MgCu2F8 (I422)

The starting structure is a guess, made by putting other elements into another crystal's structure, and relaxing or resizing it with learned potentials.

HSE06: hybrid DFT (VASP), gave the structure
r2SCAN: meta-GGA DFT (VASP), relaxed for itself
PET-MAD-S 1.6: machine-learned potential, relaxed for itself

Computing times, on virtual CPUs of a shared Intel Xeon server
Method | k-points | One run
HSE06 (VASP) | 3×3×3 | not given
r2SCAN (VASP) | 7×7×7 | not given
rSCAN (Quantum ESPRESSO) | 7×7×7 | 12 min on 8 CPUs
B3PW91 (VASP) | 4×4×4 | not given
PET-MAD-S 1.6 | n/a | under 1 s on 1 CPU
One run is the wall time to compute the 11-atom cell from scratch, at fixed geometry with those k-points, plus any analysis of its bands, orbitals and charges, which differs between methods. Semilocal runs correct the energies, forces and stresses of HSE06 (VASP) for a coarse k-mesh, and a single run's time leaves them out.

Optical values are for the mean permittivity over polarisations, from direct transitions, broadened by 0.1 eV or more, and lack excitons, local fields and phonons. They have a k-mesh of their own (14×14×14), which can leave them a few per cent off. For HSE06 they come from its own bands, often on a coarser mesh. The onset of absorption is not the band gap. In tests on known crystals, it was typically 23% too low in PBEsol and 8% too low in r2SCAN, but 9% too high with the hybrid HSE06. In tests on transparent crystals, the index at 589 nm was typically 11% too high in PBEsol and 6% too high in r2SCAN, and 3 or 4% off with the hybrid HSE06. The HSE06 k-mesh is coarse, which can put its gap about 0.05 eV off.

data_MgCu2F8
_symmetry_space_group_name_H-M 'I422'
_symmetry_Int_Tables_number 97
_cell_length_a 5.21
_cell_length_b 5.21
_cell_length_c 9.54
_cell_angle_alpha 90
_cell_angle_beta 90
_cell_angle_gamma 90
loop_
_atom_site_label
_atom_site_fract_x
_atom_site_fract_y
_atom_site_fract_z
F1 0.3127 0.1562 0.1224
Mg1 0 0 0
Cu1 0 0.5 0.25

Mg has 8 F at 2.16 Å; Cu has 4 F at 1.76 Å.

At 0 K, PET-MAD-S 1.6 finds no imaginary vibration at the zone centre.

Property | HSE06 | r2SCAN | PET-MAD-S 1.6
Band gap (eV) | 3.53 | 1.29 | n/a
Formation energy (eV/atom) | −1.928 | −2.102 | −2.114
Volume per atom (Å³) | 11.77 | 11.33 | 11.37
Onset of strong absorption (10 per μm), in eV | 3.82 | 1.82 | n/a
Reflectance at 589 nm (%) | 6.9 | 15.0 | n/a
Refractive index at 589 nm | 1.71 | 2.04 | n/a

In HSE06 the valence edge is mainly F p and Cu d. Local-orbital LDA in the program SIESTA disagrees on the volume per atom, giving 10.42 Å³. The Bethe-Salpeter method HSE06+BSE in the program VASP has no result, as its attraction between an electron and a hole came out nearly as large as the gap, or larger.